Monoclinic Bi2GaO4F from first principles

This crystal was derived from Bi2InO4F (C2/m; itself a constructed crystal) by replacing In by Ga.

Structure relaxed by r2SCAN in our DFT code. Also run on that structure: the hybrid HSE06 (VASP). Relaxed separately: PBEsol (our DFT code).

Computing times, on virtual CPUs of a shared AMD EPYC server
Method | k-points | One run
r2SCAN (our DFT code) | 8×8×4 | 60 s on 1 CPU
PBEsol (our DFT code) | 8×8×4 | 44 s on 1 CPU
r2SCAN+D3(BJ) (our DFT code) | 8×8×4 | 33 s on 1 CPU
TASK (VASP) | 8×8×4 | not given
B1WC (VASP) | 4×4×2 | not given
HSE06 (VASP) | 4×4×2 | not given
HSE06+BSE (VASP) | 8×8×4 | not given
One run is the wall time to compute the 8-atom cell from scratch, at fixed geometry with those k-points, plus any analysis of its bands, orbitals and charges, which differs between methods. The time of a method with +BSE in its name includes its semilocal bands and screening, but not the run whose gap it borrows.

A machine-learned potential finds that this structure, once disturbed, distorts and gains at least 51 meV per atom. Spin-orbit coupling is left out of the properties listed below, though the crystal holds Bi.

Property | r2SCAN | HSE06 | PBEsol
Band gap (eV) | 2.74 | 3.43 | 2.21
Formation energy (eV/atom) | −1.656 | n/a | −1.592
Volume per atom (Å³) | 13.10 | n/a | 12.92
Mean static permittivity | 91.8 | n/a | 58.1
Bulk modulus (GPa) | n/a | n/a | 102
Harmonic-mean electron mass (m_e) | 0.466 | n/a | 0.434

In r2SCAN the gap is nearly direct; the valence edge is mainly O p and Bi s. Excitons were added by the Bethe-Salpeter equation (HSE06+BSE, in VASP), on r2SCAN bands moved rigidly to the gap of HSE06. The equation's k-mesh and limited bands can put its refractive index 5% off, or 10% near the absorption edge. HSE06's gap is often 1 to 3 eV too narrow in a wide-gap crystal, and about 1 eV in a thin film, which puts the excitons too low by as much, and an index up to 15% too high. In HSE06+BSE, the mean refractive index at 589 nm is 2.53.

At 0 K, r2SCAN finds no imaginary vibration at the zone centre, though the machine-learned potential SevenNet-0 finds it unstable against strain.

The crystal is monoclinic (C2/m). Its primitive cell in POSCAR format:
Bi2GaO4F
1.0
5.0527 -1.6611 -0.1172
5.0527 1.6611 -0.1172
-2.847 0 6.3112
O F Ga Bi
4 1 1 2
Direct
0.1561 0.1561 0.2914
0.8439 0.8439 0.7086
0.3848 0.3848 0.0454
0.6152 0.6152 0.9546
0.5 0.5 0.5
0 0 0
0.1973 0.1973 0.7174
0.8027 0.8027 0.2826

Ga has 6 O at 1.95 to 2.13 Å; Bi has 2 F at 2.53 and 6 O at 2.24 to 2.79 Å.